Hf3Co2Ga3 (P-62m)

Hf3Co2Ga3 was built from Ti3Co2Ga3 (P-62m; itself a constructed crystal) by replacing Ti by Hf.

Method
VASP relaxed the cell in r2SCAN, with PBE PAW potentials (Co, Ga_d, Hf_pv), a 500 eV cutoff, Gaussian smearing of 0.1 eV. A copy was also relaxed with PBEsol (VASP) and the machine-learned potential PET-OMat-S.

Computing times, on virtual CPUs of a shared Intel Xeon server
Method | k-points | One run
r2SCAN (VASP) | 7×7×13 | not given
r2SCAN (GPAW) | 7×7×13 | 2.3 min on 8 CPUs
PBEsol (VASP) | 7×7×13 | not given
PET-OMat-S | n/a | under 1 s on 1 CPU
One run is the wall time to compute the 8-atom cell from scratch, at fixed geometry with those k-points, plus any analysis of its bands, orbitals and charges, which differs between methods.

The properties listed below are for a state with no moment on Co. The density of states is a broadened average over interpolated bands, and can be 20% or more from the value at the Fermi level itself.

Structure
The crystal is hexagonal (P-62m). Its primitive cell in JSON:
{"lattice_angstrom": [[6.7819, 0.0, 0.0], [-3.391, 5.8733, 0.0], [0.0, 0.0, 3.2361]], "species": ["Hf", "Hf", "Hf", "Co", "Co", "Ga", "Ga", "Ga"], "fractional": [[0.42, 0.0, 0.0], [0.58, 0.58, 0.0], [0.0, 0.42, 0.0], [0.3333, 0.6667, 0.5], [0.6667, 0.3333, 0.5], [0.7648, 0.0, 0.5], [0.2352, 0.2352, 0.5], [0.0, 0.7648, 0.5]]}

Properties
Property | Method and value
Formation energy (eV/atom) | r2SCAN gives −0.493, PBEsol gives −0.552, PET-OMat-S gives −0.502
Volume per atom (Å³) | r2SCAN gives 16.11, PBEsol gives 15.87, PET-OMat-S gives 16.51
Bulk modulus (GPa) | PET-OMat-S gives 130
Density of states at E_F (states/eV per atom) | r2SCAN gives 0.48, PBEsol gives 0.53

It has no band gap in r2SCAN, and the states at the Fermi level are mainly Co d and Hf d.

Stability
At 0 K, PET-OMat-S finds no imaginary vibration in a supercell of 16 atoms.